Relaxed structures from a DFT study of interstitial F at the coincidence interface of tetragonal WSi2(110) with Ti-terminated TiN(111)

They can include metastable forms and reference structures, such as a clean host or a free molecule. Learned potentials proposed many of the starting structures, and made any amorphous part.

A slab (FN27Si48Ti36W24, net moment 4.1 μB), relaxed in r2SCAN with the first 30 atoms held:
136
Lattice="9.0291 0 0 4.4596 7.8509 0 0 0 33.88" pbc="T T F"
N 1.391 0.818 12.52
N 4.408 0.818 12.522
N 7.414 0.821 12.527
N 2.881 3.44 12.522
N 5.901 3.442 12.517
N 8.901 3.417 12.461
N 4.369 6.053 12.527
N 7.361 6.063 12.461
N 10.404 6.063 12.454
Ti 8.886 5.18 13.422
Ti 10.402 2.576 13.632
Ti 7.371 7.783 13.632
Ti 4.413 2.576 13.725
Ti 7.414 2.59 13.675
Ti 5.907 5.179 13.675
Ti 11.871 5.183 13.668
Ti 10.363 7.774 13.668
Ti 13.374 7.792 13.751
Si 8.937 2.497 15.885
Si 11.16 3.834 15.91
Si 6.61 3.855 15.916
Si 6.579 6.549 15.885
Si 11.193 6.523 15.89
Si 8.839 7.822 15.91
W 6.65 1.259 16.034
W 4.373 5.172 16.034
W 8.887 5.18 15.976
W 2.151 1.26 16.056
Si 4.372 2.553 16.194
Si 13.402 7.808 16.215
F 10.398 6.06 5.259
Ti 10.423 2.548 6.513
Ti 4.396 2.566 6.512
Ti 7.407 2.564 6.512
Ti 5.881 5.186 6.512
Ti 8.891 5.182 6.487
Ti 11.913 5.178 6.484
Ti 7.357 7.816 6.513
Ti 10.38 7.813 6.484
Ti 13.407 7.811 6.511
N 2.903 1.698 7.625
N 5.909 1.708 7.613
N 8.914 1.695 7.621
N 4.397 4.305 7.613
N 7.381 4.304 7.607
N 10.406 4.314 7.59
N 5.869 6.925 7.621
N 8.884 6.929 7.59
N 11.891 6.929 7.593
Ti 1.398 0.821 8.832
Ti 4.415 0.822 8.818
Ti 7.412 0.823 8.824
Ti 2.889 3.445 8.818
Ti 5.894 3.438 8.818
Ti 8.901 3.442 8.8
Ti 4.37 6.05 8.824
Ti 7.383 6.051 8.8
Ti 10.393 6.057 8.796
N 8.893 5.184 10.042
N 4.398 2.568 10.085
N 7.403 2.556 10.064
N 10.417 2.558 10.066
N 5.872 5.186 10.064
N 11.911 5.188 10.064
N 7.362 7.806 10.066
N 10.387 7.806 10.063
N 13.384 7.798 10.073
Ti 2.905 1.699 11.333
Ti 5.899 1.695 11.348
Ti 8.918 1.697 11.311
Ti 4.38 4.304 11.348
Ti 7.373 4.299 11.269
Ti 10.421 4.303 11.267
Ti 5.874 6.928 11.311
Ti 8.882 6.947 11.267
Ti 11.881 6.923 11.313
Si 5.531 0.599 18.247
Si 7.779 1.914 18.245
Si 3.245 4.528 18.246
Si 7.77 4.531 18.206
Si 5.499 5.833 18.246
Si 10.004 5.832 18.203
Si 1.034 0.611 18.313
Si 3.251 1.901 18.305
W 5.528 3.227 18.28
W 10.026 3.221 18.25
W 7.744 7.141 18.25
W 12.243 7.136 18.283
W 2.141 1.257 20.544
W 6.655 1.257 20.531
Si 4.399 2.571 20.545
Si 8.908 2.575 20.526
Si 6.638 3.875 20.54
Si 11.14 3.874 20.524
W 4.37 5.182 20.531
W 8.885 5.182 20.524
Si 6.63 6.49 20.527
Si 11.131 6.49 20.542
Si 8.861 7.789 20.524
Si 13.37 7.793 20.544
Si 1.018 0.605 22.813
Si 5.534 0.605 22.806
Si 3.262 1.911 22.813
Si 7.774 1.91 22.806
W 5.513 3.221 22.795
W 10.027 3.22 22.793
Si 3.249 4.531 22.806
Si 7.767 4.533 22.804
Si 5.49 5.835 22.806
Si 10.001 5.833 22.805
W 7.741 7.146 22.793
W 12.255 7.145 22.795
W 2.139 1.258 25.047
W 6.654 1.258 25.044
W 4.369 5.183 25.044
W 8.884 5.183 25.045
Si 4.396 2.571 25.097
Si 8.909 2.571 25.094
Si 6.629 3.871 25.096
Si 11.143 3.871 25.094
Si 6.625 6.496 25.094
Si 11.138 6.495 25.096
Si 8.859 7.796 25.094
Si 13.372 7.795 25.097
W 5.512 3.221 27.224
W 10.026 3.221 27.222
W 7.742 7.146 27.222
W 12.256 7.146 27.224
Si 1.053 0.625 27.383
Si 5.567 0.625 27.382
Si 3.227 1.891 27.383
Si 7.741 1.89 27.381
Si 3.282 4.55 27.382
Si 7.797 4.55 27.382
Si 5.456 5.816 27.381
Si 9.971 5.816 27.382

A slab (FN27Si48Ti36W24, net moment 4.3 μB), relaxed in r2SCAN with the first 30 atoms held:
136
Lattice="9.0291 0 0 4.4596 7.8509 0 0 0 33.88" pbc="T T F"
N 1.391 0.818 12.52
N 4.408 0.818 12.522
N 7.414 0.821 12.527
N 2.881 3.44 12.522
N 5.901 3.442 12.517
N 8.901 3.417 12.461
N 4.369 6.053 12.527
N 7.361 6.063 12.461
N 10.404 6.063 12.454
Ti 8.886 5.18 13.422
Ti 10.402 2.576 13.632
Ti 7.371 7.783 13.632
Ti 4.413 2.576 13.725
Ti 7.414 2.59 13.675
Ti 5.907 5.179 13.675
Ti 11.871 5.183 13.668
Ti 10.363 7.774 13.668
Ti 13.374 7.792 13.751
Si 8.937 2.497 15.885
Si 11.16 3.834 15.91
Si 6.61 3.855 15.916
Si 6.579 6.549 15.885
Si 11.193 6.523 15.89
Si 8.839 7.822 15.91
W 6.65 1.259 16.034
W 4.373 5.172 16.034
W 8.887 5.18 15.976
W 2.151 1.26 16.056
Si 4.372 2.553 16.194
Si 13.402 7.808 16.215
F 5.908 1.697 5.168
Ti 4.434 2.547 6.468
Ti 7.371 2.547 6.468
Ti 10.422 2.57 6.505
Ti 5.881 5.186 6.514
Ti 8.898 5.184 6.505
Ti 11.906 5.181 6.504
Ti 7.37 7.805 6.516
Ti 10.38 7.846 6.467
Ti 13.392 7.801 6.512
N 2.902 1.701 7.604
N 8.914 1.697 7.6
N 4.382 4.306 7.605
N 7.396 4.305 7.598
N 10.406 4.311 7.606
N 5.868 6.93 7.608
N 8.888 6.931 7.597
N 11.888 6.931 7.602
N 5.909 1.695 7.681
Ti 1.398 0.818 8.819
Ti 4.397 0.815 8.823
Ti 7.428 0.816 8.828
Ti 2.89 3.436 8.815
Ti 8.9 3.433 8.797
Ti 5.894 3.451 8.823
Ti 4.375 6.057 8.825
Ti 7.376 6.059 8.801
Ti 10.393 6.062 8.798
N 8.893 5.182 10.041
N 4.397 2.568 10.083
N 7.404 2.556 10.063
N 10.416 2.557 10.061
N 5.871 5.187 10.064
N 11.911 5.187 10.062
N 7.36 7.807 10.064
N 10.388 7.807 10.064
N 13.387 7.799 10.072
Ti 2.905 1.701 11.336
Ti 5.899 1.695 11.345
Ti 8.919 1.699 11.313
Ti 4.379 4.303 11.349
Ti 7.375 4.299 11.269
Ti 10.42 4.304 11.271
Ti 5.874 6.928 11.311
Ti 8.884 6.945 11.271
Ti 11.88 6.921 11.317
Si 5.531 0.599 18.247
Si 7.779 1.915 18.245
W 10.026 3.221 18.25
Si 3.244 4.529 18.246
Si 7.769 4.532 18.207
Si 5.498 5.833 18.246
Si 10.004 5.832 18.203
Si 1.034 0.612 18.313
Si 3.251 1.902 18.305
W 5.528 3.228 18.28
W 7.744 7.141 18.25
W 12.243 7.136 18.283
W 2.14 1.258 20.543
W 6.654 1.258 20.53
Si 4.398 2.573 20.545
Si 8.907 2.576 20.526
Si 6.637 3.876 20.54
Si 11.139 3.875 20.524
W 4.37 5.183 20.531
W 8.885 5.183 20.524
Si 6.629 6.491 20.527
Si 11.13 6.491 20.543
Si 8.861 7.79 20.524
Si 13.37 7.794 20.544
Si 1.017 0.606 22.812
Si 5.533 0.607 22.806
Si 3.261 1.912 22.813
Si 7.773 1.911 22.806
W 5.513 3.223 22.795
W 10.026 3.221 22.793
Si 3.248 4.533 22.806
Si 7.766 4.534 22.804
Si 5.489 5.836 22.806
Si 10 5.835 22.805
W 7.74 7.148 22.793
W 12.254 7.146 22.795
W 2.138 1.26 25.046
W 6.653 1.259 25.044
W 4.368 5.185 25.044
W 8.883 5.185 25.045
Si 4.395 2.573 25.097
Si 8.908 2.572 25.094
Si 6.628 3.873 25.096
Si 11.142 3.872 25.094
Si 6.623 6.497 25.094
Si 11.137 6.497 25.096
Si 8.858 7.798 25.094
Si 13.371 7.797 25.097
W 5.511 3.223 27.224
W 10.025 3.223 27.222
W 7.741 7.148 27.222
W 12.255 7.147 27.224
Si 1.051 0.627 27.383
Si 5.566 0.627 27.382
Si 3.226 1.892 27.383
Si 7.74 1.892 27.381
Si 3.281 4.552 27.382
Si 7.796 4.552 27.382
Si 5.455 5.817 27.381
Si 9.97 5.818 27.382

A slab (FN27Si48Ti36W24, net moment 5.4 μB), relaxed in r2SCAN with the first 30 atoms held:
136
Lattice="9.0291 0 0 4.4596 7.8509 0 0 0 33.88" pbc="T T F"
N 1.391 0.818 12.52
N 4.408 0.818 12.522
N 7.414 0.821 12.527
N 2.881 3.44 12.522
N 5.901 3.442 12.517
N 8.901 3.417 12.461
N 4.369 6.053 12.527
N 7.361 6.063 12.461
N 10.404 6.063 12.454
Ti 8.886 5.18 13.422
Ti 10.402 2.576 13.632
Ti 7.371 7.783 13.632
Ti 4.413 2.576 13.725
Ti 7.414 2.59 13.675
Ti 5.907 5.179 13.675
Ti 11.871 5.183 13.668
Ti 10.363 7.774 13.668
Ti 13.374 7.792 13.751
Si 8.937 2.497 15.885
Si 11.16 3.834 15.91
Si 6.61 3.855 15.916
Si 6.579 6.549 15.885
Si 11.193 6.523 15.89
Si 8.839 7.822 15.91
W 6.65 1.259 16.034
W 4.373 5.172 16.034
W 8.887 5.18 15.976
W 2.151 1.26 16.056
Si 4.372 2.553 16.194
Si 13.402 7.808 16.215
Ti 4.401 2.57 6.504
Ti 7.403 2.568 6.502
Ti 10.422 2.564 6.503
Ti 5.883 5.18 6.502
Ti 8.898 5.186 6.503
Ti 11.906 5.184 6.502
Ti 7.371 7.807 6.503
Ti 10.382 7.803 6.502
Ti 13.393 7.803 6.501
N 2.9 1.696 7.611
N 5.909 1.694 7.612
N 8.917 1.692 7.608
N 4.385 4.313 7.612
N 7.394 4.311 7.606
N 10.406 4.31 7.605
N 5.869 6.929 7.608
N 8.881 6.931 7.605
N 11.895 6.931 7.609
Ti 1.398 0.821 8.82
Ti 4.408 0.822 8.82
Ti 7.418 0.823 8.826
Ti 2.886 3.438 8.82
Ti 5.894 3.438 8.82
Ti 8.904 3.436 8.802
Ti 4.372 6.056 8.826
Ti 7.379 6.057 8.802
Ti 10.393 6.057 8.802
N 8.891 5.183 10.043
N 4.398 2.567 10.084
N 7.403 2.555 10.064
N 10.416 2.555 10.064
N 5.871 5.187 10.064
N 11.913 5.187 10.065
N 7.36 7.807 10.064
N 10.388 7.808 10.065
N 13.386 7.799 10.071
Ti 2.906 1.699 11.334
Ti 5.899 1.695 11.348
Ti 8.918 1.697 11.312
Ti 4.381 4.303 11.348
Ti 7.373 4.299 11.268
Ti 10.421 4.304 11.27
Ti 5.874 6.928 11.312
Ti 8.883 6.946 11.27
Ti 11.88 6.922 11.316
Si 5.533 0.598 18.246
Si 7.78 1.913 18.245
Si 3.246 4.527 18.246
Si 7.771 4.531 18.205
Si 5.499 5.831 18.245
Si 10.005 5.831 18.202
Si 1.035 0.61 18.312
Si 3.251 1.9 18.304
W 5.529 3.226 18.279
W 10.027 3.22 18.253
W 7.745 7.139 18.253
W 12.244 7.134 18.285
W 2.141 1.254 20.546
W 6.655 1.258 20.532
Si 4.402 2.57 20.542
Si 8.91 2.574 20.524
Si 6.639 3.872 20.537
Si 11.141 3.872 20.522
W 4.374 5.177 20.532
W 8.888 5.181 20.527
Si 6.632 6.488 20.524
Si 11.135 6.489 20.544
Si 8.863 7.787 20.522
Si 13.37 7.79 20.545
Si 1.018 0.6 22.813
Si 5.54 0.602 22.802
Si 3.263 1.907 22.805
Si 7.775 1.903 22.803
W 5.516 3.219 22.804
W 10.029 3.217 22.798
Si 3.253 4.532 22.802
Si 7.771 4.531 22.795
Si 5.488 5.833 22.803
Si 10.006 5.832 22.806
W 7.744 7.144 22.798
W 12.257 7.142 22.796
W 8.888 5.181 25.049
W 6.671 1.23 25.061
W 2.14 1.254 25.05
Si 4.399 2.569 25.082
Si 8.913 2.571 25.083
Si 6.631 3.867 25.081
Si 11.145 3.865 25.084
W 4.357 5.205 25.061
Si 6.63 6.492 25.083
Si 11.15 6.498 25.114
Si 8.858 7.794 25.084
Si 13.366 7.787 25.116
W 5.514 3.218 27.205
W 10.029 3.218 27.218
W 7.744 7.143 27.218
Si 1.084 0.639 27.338
Si 9.944 5.796 27.338
Si 5.528 0.666 27.355
Si 3.238 1.893 27.398
Si 7.726 1.945 27.355
Si 3.302 4.49 27.355
Si 7.791 4.543 27.398
Si 5.5 5.769 27.355
W 12.258 7.143 27.478
F 12.258 7.144 29.376
